Relaxed structures: amorphous Hf87Si13 oxynitride with 31% N

A learned potential made each cell by melting and quenching, and DFT then relaxed it at 0 K.

A cell of the glass, with its volume free (Hf32N20O44Si5), relaxed in r2SCAN+rVV10:
101
Lattice="10.7606 0 0 0 10.7606 0 0 0 10.7606" pbc="T T T"
O 8.092 5.053 0
O 6.409 7.26 0.309
O 1.884 9.941 0.279
N 0.229 4.483 0.439
N 0.853 1.502 0.491
Hf 3.87 10.421 0.535
N 5.508 4.206 0.656
O 1.382 6.982 0.83
N 9.075 2.154 0.908
O 10.378 9.73 1.039
O 5.14 1.117 1.071
Hf 7.511 3.531 1.091
Si 0.901 0.032 1.488
O 2.979 5.046 1.606
O 7.594 9.226 1.626
Hf 0.008 2.98 1.766
N 3.916 8.792 1.831
Hf 8.636 0.216 1.858
Hf 2.939 7.086 2.044
Hf 5.936 8.193 2.274
Hf 4.647 4.407 2.592
O 10.431 0.869 2.655
O 7.411 1.53 2.743
O 3.899 2.563 2.868
N 1.818 10.492 2.916
O 4.735 6.48 3.042
O 6.543 3.873 3.145
O 9.322 3.769 3.212
O 7.303 7.081 3.192
Hf 5.432 1.114 3.294
N 5.565 9.902 3.419
O 1.102 3.339 3.532
O 8.761 10.048 3.938
O 2.589 7.623 4.019
Hf 3.49 9.645 3.98
O 10.706 8.397 4.104
Hf 8.689 7.913 4.186
Hf 7.86 2.875 4.316
Hf 0.159 10.581 4.38
O 3.676 4.488 4.504
Hf 2.691 2.545 4.579
N 3.846 0.812 4.716
Hf 10.671 4.591 4.698
O 0.967 6.149 4.652
O 9.083 5.981 5.004
Si 1.172 7.761 4.999
O 9.281 1.564 5.145
O 6.532 1.521 5.151
Hf 4.068 6.36 5.209
O 1.758 9.382 5.419
O 4.413 8.398 5.588
O 1.081 1.152 5.661
Hf 7.92 0.018 5.899
O 5.928 6.283 5.969
N 7.881 8.323 5.998
O 7.955 3.748 6.182
N 0.562 3.777 6.443
O 10.025 10.071 6.393
O 3.365 2.818 6.531
Hf 7.748 5.704 6.531
Hf 4.514 0.985 6.681
O 0.7 7.682 6.708
N 2.858 6.066 6.843
Hf 10.372 1.997 6.893
Hf 5.974 8.339 6.892
N 6.093 10.352 6.918
Hf 1.336 10.038 7.421
Hf 2.321 4.179 7.533
O 3.104 0.034 7.566
Hf 9.274 8.334 7.605
N 8.338 1.079 7.769
Si 1.808 6.975 7.81
O 9.113 6.316 7.868
Hf 7.251 2.939 8.14
N 5.492 1.902 8.265
O 6.73 4.965 8.309
O 5.058 7.282 8.43
N 0.585 1.07 8.544
N 7.551 8.784 8.622
O 9.412 3.312 8.743
N 2.394 8.354 8.702
O 10.639 9.246 8.773
Hf 6.646 0.032 8.913
N 1.048 5.936 8.909
O 1.737 3.313 9.336
O 3.931 4.421 9.347
Si 4 8.136 9.379
Hf 9.808 5.217 9.692
Hf 9.418 1.456 9.796
Si 1.64 1.725 9.754
N 4.878 9.584 9.788
Hf 5.606 5.689 9.913
O 3.212 1.348 10.058
N 7.059 2.378 10.126
Hf 4.939 2.565 10.219
O 9.635 7.324 10.363
Hf 0.687 8.412 10.41
O 8.238 10.604 10.426
Hf 2.079 5.1 10.538
O 3.809 6.872 10.514
Hf 7.985 8.391 10.583

A cell of the glass, with its volume free (Hf32N20O44Si5), relaxed in r2SCAN+rVV10:
101
Lattice="10.778 0 0 0 10.778 0 0 0 10.778" pbc="T T T"
Si 5.462 7.153 0.026
O 0.184 7.817 0
O 5.461 1.93 0.103
Hf 8.885 8.224 0.077
O 2.794 1.466 0.177
O 7.63 3.476 0.164
O 3.878 3.962 0.167
N 6.15 5.629 0.154
O 9.046 1.032 0.266
Hf 2.86 10.237 0.552
O 0.565 0.252 0.694
N 6.654 8.219 0.806
Hf 2.808 5.488 0.891
N 8.858 6.22 0.89
Hf 5.686 3.753 0.987
Si 5.85 9.742 1.046
O 4.219 7.134 1.138
O 6.986 0.14 1.21
Hf 1.178 2.237 1.215
O 1.223 4.334 1.431
Hf 9.896 4.425 1.637
O 9.487 9.274 1.752
N 1.966 9.149 1.991
Hf 0.209 7.738 2.192
Hf 8.884 0.65 2.347
Hf 7.036 6.565 2.29
O 2.074 6.77 2.349
N 4.742 9.942 2.334
N 10.108 2.528 2.531
O 5.919 4.899 2.663
O 3.224 4.52 2.993
N 1.846 1.603 3.087
O 5.157 2.46 3.052
Hf 3.658 8.202 3.12
O 7.542 1.929 3.183
O 8.306 4.689 3.191
N 10.603 5.788 3.169
Hf 5.983 0.443 3.463
Hf 1.315 10.293 3.472
O 5.671 7.556 3.667
O 7.71 10.152 3.758
N 8.287 7.205 3.935
O 10.156 0.339 4.031
Hf 3.354 2.81 3.954
Hf 1.755 5.647 4.038
Hf 6.726 3.599 4.068
N 0.246 8.527 4.076
Si 9.217 5.756 4.18
Hf 0.197 2.266 4.413
N 2.794 9.608 4.565
O 3.023 7.062 4.751
O 1.504 3.815 4.862
Hf 9.216 9.162 4.859
N 5.2 0.535 5.295
O 6.248 5.329 5.427
Hf 6.686 7.235 5.406
O 4.115 3.669 5.621
O 2.317 1.687 5.735
N 9.262 5.004 5.684
O 0.818 6.42 5.752
Hf 1.596 8.283 5.893
N 6.946 2.76 5.96
Hf 3.437 0.076 6.116
O 0.242 9.875 6.326
N 10.282 2.255 6.458
N 8.812 7.832 6.468
O 8.225 10.537 6.564
Hf 2.389 3.51 6.866
Hf 8.58 3.509 6.917
O 6.093 8.496 6.917
O 3.115 8.952 7.04
Hf 6.281 0.931 7.076
Hf 5.599 4.077 7.102
Hf 10.222 6.195 7.198
Hf 9.971 0.428 7.349
O 0.92 4.609 7.601
N 4.25 0.508 7.993
O 7.12 4.972 7.981
Hf 7.824 8.867 7.956
O 0.745 7.574 8.106
O 3.885 4.052 8.155
N 5.979 2.472 8.44
O 8.728 2.101 8.521
O 2.032 2.461 8.528
O 9.5 4.723 8.547
Hf 4.242 9.246 8.65
Hf 0.075 3.069 8.775
O 6.843 10.624 8.787
O 0.187 0.955 9.062
O 8.123 7.257 9.192
Hf 4.031 2.25 9.328
O 5.116 7.558 9.303
N 9.379 9.712 9.379
Si 1.391 7.744 9.621
N 2.454 9.071 9.731
Hf 7.878 5.295 9.868
Hf 7.249 1.524 9.995
O 2.109 6.329 10.055
Si 10.196 0.146 10.266
O 4.821 9.996 10.558
O 10.558 3.278 10.69

A cell of the glass, with its volume free (Hf32N20O44Si5), relaxed in r2SCAN+rVV10:
101
Lattice="10.6632 0 0 0 10.6632 0 0 0 10.6632" pbc="T T T"
O 9.58 1.689 0.109
O 4.626 8.783 0.218
O 7.102 5.236 0.295
O 1.445 7.996 0.33
Hf 8.423 0.034 0.646
O 1.593 2.651 0.613
O 7.456 8.855 0.693
O 6.606 1.098 0.807
Hf 6.855 3.147 0.816
Hf 7.973 6.991 0.943
O 1.194 5.27 1.08
Hf 4.818 10.653 1.1
Hf 10.51 3.355 1.153
Si 0.083 8.652 1.157
Hf 3.381 7.649 1.335
O 3.532 1.517 1.375
Hf 3.465 4.253 1.38
N 10.001 7.096 1.516
Hf 1.58 0.796 1.929
O 8.38 3.423 2.019
N 5.304 3.505 2.118
O 2.966 9.589 2.094
O 4.042 5.942 2.314
Si 0.489 6.121 2.326
N 0.365 9.649 2.504
O 8.469 0.297 2.598
N 0.026 2.047 2.753
O 7.086 6.575 2.875
O 1.697 7.086 2.899
O 5.18 0.313 3.065
N 2.732 3.821 3.211
N 10.644 4.914 3.343
Hf 4.19 2 3.439
Hf 8.765 2.079 3.618
Hf 6.303 4.591 3.632
O 3.908 7.883 3.726
N 2.274 1.124 3.881
Hf 2.043 9.016 3.958
Hf 9.44 9.771 4.006
Hf 1.185 2.961 4.249
Hf 3.082 5.71 4.238
Si 7.737 6.897 4.398
N 9.132 7.795 4.396
N 6.981 2.781 4.572
Si 9.715 4.978 4.744
N 8.046 5.256 4.815
O 6.731 9.855 4.808
O 8.819 0.695 5.05
N 4.914 5.074 4.976
O 9.699 3.347 5.096
Hf 5.025 8.861 5.056
O 0.398 9.45 5.224
O 3.267 9.857 5.326
O 6.494 7.337 5.379
N 4.414 1.893 5.474
O 1.904 7.341 5.518
Hf 6.583 0.944 5.656
N 2.268 4.512 5.814
O 1.022 2.066 6.095
O 10.377 5.669 6.079
Hf 2.719 0.966 6.153
Hf 10.387 7.719 6.157
Hf 7.799 3.615 6.439
Hf 4.219 3.797 6.475
N 4.411 8.061 6.865
O 8.707 8.188 7.07
O 7.93 1.59 7.151
O 5.613 0.015 7.253
O 5.958 2.974 7.26
Hf 5.952 6.816 7.329
Hf 1.003 3.751 7.368
Hf 2.67 6.981 7.388
O 7.333 5.296 7.509
O 2.959 2.683 7.716
O 9.485 3.635 7.752
O 2.508 0.068 8.03
N 4.334 5.544 7.957
O 0.59 7.667 8.126
O 10.178 10.407 8.16
Hf 6.28 1.479 8.701
Hf 9.471 1.61 8.662
N 1.759 5.304 8.72
O 6.399 8.24 8.691
Hf 4.576 9.408 8.67
O 0.743 2.238 8.791
O 2.859 8.346 8.882
Hf 8.498 8.797 8.885
Hf 1.111 9.58 9.125
O 7.812 0.13 9.277
Hf 8.252 4.847 9.253
Si 3.385 5.089 9.291
N 7.464 2.954 9.524
Hf 2.691 1.741 9.608
N 4.612 0.652 9.671
N 8.893 6.858 9.658
O 3.729 3.622 10.007
Hf 0.316 6.355 9.966
O 10.008 4.556 10.209
N 9.974 9.386 10.504
O 1.766 0.141 10.562
O 3.552 6.035 10.618

A cell of the glass, with its volume free (Hf33N20O46Si5), relaxed in r2SCAN+rVV10:
104
Lattice="10.8265 0 0 0 10.8265 0 0 0 10.8265" pbc="T T T"
O 4.168 2.442 0.011
Hf 10.805 9.393 0.123
Hf 7.383 10.169 0.058
N 7.389 1.38 0.226
Hf 10.008 4.303 0.261
O 3.526 4.8 0.492
O 5.975 6.61 0.525
O 0.022 2.284 0.913
O 6.259 3.673 0.911
O 1.264 10.804 0.861
Hf 2.06 6.17 1.055
N 9.129 9.987 1.174
O 0.97 8.043 1.302
Hf 5.092 8.358 1.294
N 3.626 9.855 1.345
Hf 7.275 5.489 1.594
O 0.271 5.393 1.742
O 6.204 10.01 1.692
O 2.953 1.749 1.886
O 8.785 3.984 1.89
Hf 7.598 2.356 1.986
Hf 4.35 3.564 1.952
O 3.423 7.33 2.067
Hf 1.051 1.284 2.518
O 5.678 1.964 2.643
Hf 4.514 0.304 2.67
N 8.47 6.816 2.655
O 5.535 5.028 2.845
Si 9.325 10.52 2.775
O 2.826 4.978 2.855
Hf 2.047 8.992 2.87
O 9.191 1.374 2.983
O 5.838 7.682 3.136
Hf 10.307 6.331 3.305
N 0.154 10.318 3.3
O 2.709 0.065 3.741
Hf 4.284 6.409 3.733
O 0.758 2.743 3.876
O 3.91 2.907 4.042
N 0.887 7.628 4.023
N 8.338 9.839 4.015
N 7.514 3.132 4.226
Hf 7.526 7.68 4.255
N 5.46 10.75 4.441
N 3.538 8.369 4.474
Hf 2.352 3.973 4.642
O 10.311 4.865 4.68
Hf 9.582 2.892 4.761
Hf 5.708 2.171 4.862
Si 7.02 10.302 5.032
Hf 10.48 9.295 5.096
O 7.126 5.931 5.162
O 9.399 7.497 5.24
Si 7.155 4.322 5.467
N 3.406 5.647 5.47
Hf 3.492 10.125 5.541
Hf 2.133 7.366 5.703
N 1.525 9.482 5.922
O 6.902 8.96 5.953
O 7.201 0.756 6.097
N 5.673 3.816 6.073
O 9.968 1.731 6.243
O 2.361 2.999 6.346
O 4.506 1.245 6.455
N 8.535 4.076 6.47
Hf 9.557 5.854 6.493
O 0.7 6.252 6.643
N 9.881 9.917 7.022
Si 3.199 1.947 7.204
O 4.488 9.532 7.34
O 2.304 0.659 7.483
Hf 4.647 4.915 7.467
Hf 5.921 0.049 7.698
O 2.278 7.878 7.719
O 8.105 6.807 7.763
Hf 9.146 0.956 7.888
Hf 1.057 9.824 7.931
O 5.089 6.788 8.215
O 7.372 2.073 8.34
O 3.974 2.9 8.315
O 2.763 5.109 8.345
Hf 8.897 8.567 8.298
O 10.113 5.295 8.384
Hf 8.321 4.009 8.557
O 7.667 10.31 8.628
Hf 1.056 6.382 8.688
N 6.237 4.497 8.908
Hf 3.85 8.274 8.964
N 10.79 8.218 9.137
N 10.547 0.212 9.413
O 5.094 0.64 9.389
N 9.799 2.81 9.43
Hf 6.78 6.529 9.493
O 2.542 9.846 9.492
Hf 2.766 3.747 9.823
O 1.713 1.992 9.884
Hf 6.033 2.512 9.942
Si 0.064 1.722 10.143
O 8.004 8.259 10.07
O 5.441 8.811 10.131
O 2.637 7.111 10.155
O 1.084 4.934 10.304
N 8.316 5.298 10.466
Hf 3.098 0.483 10.733

A cell of the glass, with its volume free (Hf32N20O44Si5), relaxed in r2SCAN+rVV10:
101
Lattice="10.7848 0 0 0 10.7848 0 0 0 10.7848" pbc="T T T"
Hf 3.907 9.216 0.035
Hf 7.693 9.791 0.104
Hf 4.609 1.466 0.261
O 0.874 5.395 0.325
O 9.248 6.081 0.467
Hf 2.79 6.162 0.477
N 2.81 0.204 0.616
O 8.661 0.829 0.553
O 6.117 2.691 0.779
O 6.258 5.73 0.806
Hf 1.542 1.872 0.856
N 5.731 10.697 0.856
O 8.311 3.674 0.998
O 1.996 7.97 0.953
O 9.38 9.017 1.118
Hf 10.738 7.434 1.233
N 6.778 8.134 1.226
O 3.431 2.714 1.392
Hf 10.197 4.288 1.387
Hf 7.656 1.903 1.953
Si 6.666 6.691 2.142
O 3.956 9.035 2.1
N 3.451 5.706 2.335
N 1.133 3.28 2.437
Hf 2.077 9.809 2.429
N 0.483 0.61 2.458
Hf 5.87 9.502 2.558
O 10.502 5.916 2.711
O 9.446 2.612 2.898
O 0.472 8.658 2.868
Hf 9.637 9.962 2.92
N 7.674 10.753 2.934
Hf 3.131 3.761 3.102
O 7.627 5.654 3.087
Si 0.189 2.118 3.253
N 5.696 7.337 3.495
Si 4.304 6.331 3.683
O 6.848 2.42 3.856
O 8.899 8.184 4.037
O 4.97 4.821 4.134
O 2.721 10.287 4.186
Hf 9.382 6.197 4.299
Hf 6.875 4.258 4.547
O 5.55 10.142 4.47
O 3.57 2.293 4.605
O 2.15 4.561 4.719
O 0.55 2.173 4.865
O 3.445 6.992 4.911
O 9.507 10.612 4.895
Hf 7.412 0.583 5.018
O 8.893 4.452 5.222
Hf 3.911 0.275 5.519
O 0.038 6.833 5.485
Hf 5.931 8.286 5.656
Hf 2.259 2.967 6.029
Hf 1.874 6.153 6.011
O 7.734 6.763 5.983
Hf 9.276 8.704 6.019
O 8.672 1.833 6.131
Hf 10.627 0.985 6.348
N 7.42 9.587 6.33
N 5.875 1.16 6.484
N 6.628 4.36 6.621
N 2.197 0.982 6.756
N 4.554 9.471 6.791
O 0.005 9.845 6.806
Hf 8.892 3.622 7.222
O 1.427 4.467 7.158
Si 6.856 5.983 7.256
O 3.812 3.33 7.403
O 3.617 5.877 7.394
O 1.845 7.687 7.358
N 5.768 7.248 7.51
Hf 5.848 2.737 7.723
O 9.797 7.818 7.727
N 10.494 2.421 7.879
Hf 6.219 10.376 7.897
Hf 3.78 7.927 8.01
Si 3.796 4.646 8.415
O 9.977 4.96 8.437
Hf 0.695 8.938 8.514
Hf 2.511 0.649 8.745
N 7.716 2.806 8.825
N 7.41 5.718 8.89
O 4.715 1.11 9.014
O 7.946 10.777 9.032
N 2.703 9.424 9.09
O 0.387 0.136 9.24
Hf 0.806 3.915 9.162
O 5.153 4.198 9.256
Hf 9.284 6.68 9.292
Hf 9.459 1.448 9.511
O 5.613 9.223 9.536
O 2.666 4.844 9.552
O 7.982 8.213 9.64
O 2.234 2.37 9.713
Hf 6.231 7.206 9.942
O 0.102 7.791 10.011
N 4.128 7.19 10.07
Hf 7.022 4.148 10.361
N 10.625 2.809 10.682
